Relaxed crystal structures

AgTiP2S6 (C2), relaxed in r2SCAN+rVV10:
{"group": "C2", "cell": {"a": 6.021, "b": 10.617, "c": 6.571, "beta": 92.22}, "sites": [["Ag", "2a", 0, 0, 0], ["Ti", "2a", 0, 0.3555, 0], ["P", "4c", 0.003, 0.6765, 0.1676], ["S", "4c", 0.1465, 0.5092, 0.2541], ["S", "4c", 0.1828, 0.1905, 0.2426], ["S", "4c", 0.1953, 0.8282, 0.2507]]}

Zr2PS2 (R-3m), relaxed in r2SCAN+rVV10:
{"group": "R-3m", "cell": {"a": 3.679, "c": 26.827}, "sites": [["P", "3a", 0, 0, 0], ["Zr", "6c", 0, 0, 0.3917], ["S", "6c", 0, 0, 0.2212]]}

Hf2PS2 (R-3m), relaxed in r2SCAN+rVV10:
{"group": "R-3m", "cell": {"a": 3.636, "c": 26.733}, "sites": [["P", "3a", 0, 0, 0], ["Hf", "6c", 0, 0, 0.3911], ["S", "6c", 0, 0, 0.222]]}

Nb2PS2 (P63/mmc), relaxed in r2SCAN+rVV10:
{"group": "P6_3/mmc", "cell": {"a": 3.327, "c": 18.489}, "sites": [["P", "2c", "1/3", "2/3", 0.25], ["Nb", "4e", 0, 0, 0.1593], ["S", "4f", "1/3", "2/3", 0.0758]]}

Hf2PS2 (P63/mmc), relaxed in r2SCAN+rVV10:
{"group": "P6_3/mmc", "cell": {"a": 3.661, "c": 17.827}, "sites": [["P", "2c", "1/3", "2/3", 0.25], ["Hf", "4e", 0, 0, 0.1601], ["S", "4f", "1/3", "2/3", 0.5825]]}

Zr8P3S9 (R-3m), relaxed in r2SCAN+rVV10:
{"group": "R-3m", "cell": {"a": 7.358, "c": 26.751}, "sites": [["S", "3a", 0, 0, 0], ["P", "9e", 0.5, 0, 0], ["Zr", "6c", 0, 0, 0.3915], ["Zr", "18h", 0.4976, 0.5024, 0.3915], ["S", "6c", 0, 0, 0.2208], ["S", "18h", 0.5011, 0.4989, 0.2216]]}

ScHf3P2S4 (R-3m), relaxed in r2SCAN+rVV10:
{"group": "R-3m", "cell": {"a": 7.317, "c": 26.703}, "sites": [["P", "3a", 0, 0, 0], ["P", "9e", 0.5, 0, 0], ["Sc", "6c", 0, 0, 0.3948], ["Hf", "18h", 0.5008, 0.4992, 0.3921], ["S", "6c", 0, 0, 0.2223], ["S", "18h", 0.5031, 0.4969, 0.2221]]}

Mo2PS2 (P63/mmc), relaxed in r2SCAN:
{"group": "P6_3/mmc", "cell": {"a": 3.232, "c": 19.194}, "sites": [["P", "2c", "1/3", "2/3", 0.25], ["Mo", "4f", "1/3", "2/3", 0.6679], ["S", "4f", "1/3", "2/3", 0.0882]]}

NbMoPS2 (Pnma), relaxed in r2SCAN:
{"group": "Pnma", "cell": {"a": 19.354, "b": 3.266, "c": 5.674}, "sites": [["P", "4c", 0.2502, 0.25, 0.0833], ["S", "4c", 0.0868, 0.25, 0.0748], ["S", "4c", 0.4157, 0.25, 0.0905], ["Nb", "4c", 0.1636, 0.25, 0.4131], ["Mo", "4c", 0.3317, 0.25, 0.4202]]}

Nb4Mo10P7S14 (P321), relaxed in r2SCAN+rVV10:
{"group": "P321", "cell": {"a": 8.568, "c": 19.183}, "sites": [["Nb", "2c", 0, 0, 0.1633], ["Mo", "6g", 0.142, 0.4303, 0.1671], ["Mo", "6g", 0.8594, 0.572, 0.167], ["Mo", "2c", 0, 0, 0.3327], ["Mo", "6g", 0.1442, 0.432, 0.3322], ["Nb", "6g", 0.8603, 0.5735, 0.336], ["P", "2d", "1/3", "2/3", 0.2489], ["P", "6g", 0.4759, 0.0971, 0.2487], ["P", "6g", 0.188, 0.2393, 0.2495], ["S", "2d", "1/3", "2/3", 0.0865], ["S", "6g", 0.4754, 0.0965, 0.0868], ["S", "6g", 0.1944, 0.2468, 0.0849], ["S", "2d", "1/3", "2/3", 0.4128], ["S", "6g", 0.472, 0.0904, 0.4166], ["S", "6g", 0.1819, 0.2387, 0.4145]]}

Nb3Mo11P7S14 (P321), relaxed in r2SCAN+rVV10:
{"group": "P321", "cell": {"a": 8.551, "c": 19.177}, "sites": [["Mo", "2c", 0, 0, 0.1665], ["Mo", "6g", 0.1419, 0.4292, 0.1666], ["Mo", "6g", 0.8585, 0.5732, 0.1663], ["Mo", "2c", 0, 0, 0.3319], ["Mo", "6g", 0.1432, 0.4305, 0.3316], ["Nb", "6g", 0.8589, 0.5745, 0.3353], ["P", "2d", "1/3", "2/3", 0.2489], ["P", "6g", 0.4778, 0.0967, 0.2483], ["P", "6g", 0.1877, 0.2383, 0.2488], ["S", "2d", "1/3", "2/3", 0.0863], ["S", "6g", 0.4765, 0.0957, 0.0861], ["S", "6g", 0.1888, 0.2391, 0.0866], ["S", "2d", "1/3", "2/3", 0.4119], ["S", "6g", 0.4728, 0.0901, 0.4161], ["S", "6g", 0.1817, 0.238, 0.4141]]}

Nb4Mo10P7S14 (P321), relaxed in r2SCAN:
{"group": "P321", "cell": {"a": 8.594, "c": 19.876}, "sites": [["Nb", "2c", 0, 0, 0.1664], ["Mo", "6g", 0.1424, 0.43, 0.1701], ["Mo", "6g", 0.8592, 0.572, 0.1701], ["Mo", "2c", 0, 0, 0.3299], ["Mo", "6g", 0.1446, 0.4317, 0.3295], ["Nb", "6g", 0.86, 0.5734, 0.3332], ["P", "2d", "1/3", "2/3", 0.249], ["P", "6g", 0.4757, 0.0966, 0.2489], ["P", "6g", 0.1881, 0.239, 0.2496], ["S", "2d", "1/3", "2/3", 0.0927], ["S", "6g", 0.4753, 0.0962, 0.093], ["S", "6g", 0.195, 0.2462, 0.0907], ["S", "2d", "1/3", "2/3", 0.4069], ["S", "6g", 0.4717, 0.0897, 0.4109], ["S", "6g", 0.1824, 0.2382, 0.409]]}

Nb4Mo10P7S14 (P63), relaxed in r2SCAN+rVV10:
{"group": "P6_3", "cell": {"a": 8.566, "c": 18.823}, "sites": [["Nb", "2b", "1/3", "2/3", 0.1612], ["Mo", "6c", 0.4759, 0.0966, 0.1649], ["Mo", "6c", 0.1925, 0.2387, 0.1651], ["Mo", "2b", "1/3", "2/3", 0.3339], ["Mo", "6c", 0.4781, 0.0983, 0.3334], ["Nb", "6c", 0.1932, 0.2399, 0.3371], ["P", "2b", "1/3", "2/3", 0.7484], ["P", "6c", 0.8088, 0.763, 0.2482], ["P", "6c", 0.5215, 0.9056, 0.249], ["S", "2b", "1/3", "2/3", 0.5831], ["S", "6c", 0.8086, 0.7626, 0.0834], ["S", "6c", 0.5284, 0.9123, 0.0809], ["S", "2b", "1/3", "2/3", 0.9153], ["S", "6c", 0.8051, 0.7562, 0.4193], ["S", "6c", 0.5162, 0.9045, 0.4175]]}

Nb4Mo10P7S14 (P-6), relaxed in r2SCAN+rVV10:
{"group": "P-6", "cell": {"a": 8.569, "c": 18.737}, "sites": [["Nb", "1c", "1/3", "2/3", 0], ["Mo", "3j", 0.4752, 0.0974, 0], ["Mo", "3j", 0.1898, 0.2365, 0], ["S", "2g", 0, 0, 0.0815], ["S", "6l", 0.1388, 0.4233, 0.0824], ["S", "6l", 0.8586, 0.5707, 0.0814], ["Nb", "1b", 0, 0, 0.5], ["Mo", "3k", 0.1429, 0.4308, 0.5], ["Mo", "3k", 0.8607, 0.5743, 0.5], ["P", "2h", "1/3", "2/3", 0.415], ["P", "6l", 0.4761, 0.096, 0.4163], ["P", "6l", 0.1886, 0.2405, 0.4145], ["Mo", "2g", 0, 0, 0.3292], ["Mo", "6l", 0.1443, 0.4317, 0.3299], ["Nb", "6l", 0.8593, 0.574, 0.3264], ["S", "2h", "1/3", "2/3", 0.2476], ["S", "6l", 0.4727, 0.0899, 0.2439], ["S", "6l", 0.1828, 0.2377, 0.2454]]}
